Relaxed surfaces of YN (Fm-3m)

Miller indices refer to the conventional cell with roughly a = 4.9 Å. A slab's termination, or an adsorbate's site, needn't be the most stable one. Unless it was free, the lattice is the bulk crystal's, which may come from another functional.

A (100) slab (6 N and 6 Y atoms), relaxed in r2SCAN:
12
Lattice="3.4619 0 0 0 3.4619 0 0 0 27.5395" pbc="T T F"
Y 0 0 7.712
N 1.731 1.731 7.758
N 0 0 10.077
Y 1.731 1.731 10.097
Y 0 0 12.547
N 1.731 1.731 12.556
N 0 0 14.984
Y 1.731 1.731 14.992
Y 0 0 17.443
N 1.731 1.731 17.463
N 0 0 19.782
Y 1.731 1.731 19.827
